Relaxed crystal structures

Co5Ge3 (C2/c), relaxed in r2SCAN:
{"group": "C2/c", "cell": {"a": 10.612, "b": 6.71, "c": 6.217, "beta": 118.66}, "sites": [["Co", "4c", 0.25, 0.25, 0], ["Co", "8f", 0.0759, 0.2453, 0.1553], ["Co", "8f", 0.1731, 0.4169, 0.5841], ["Ge", "4e", 0, 0.605, 0.25], ["Ge", "8f", 0.1506, 0.0684, 0.5568]]}

Co2Ge (P-3m1), relaxed in r2SCAN:
{"group": "P-3m1", "cell": {"a": 3.992, "c": 4.99}, "sites": [["Co", "1a", 0, 0, 0], ["Co", "1b", 0, 0, 0.5], ["Co", "2d", "1/3", "2/3", 0.822], ["Ge", "2d", "1/3", "2/3", 0.3033]]}
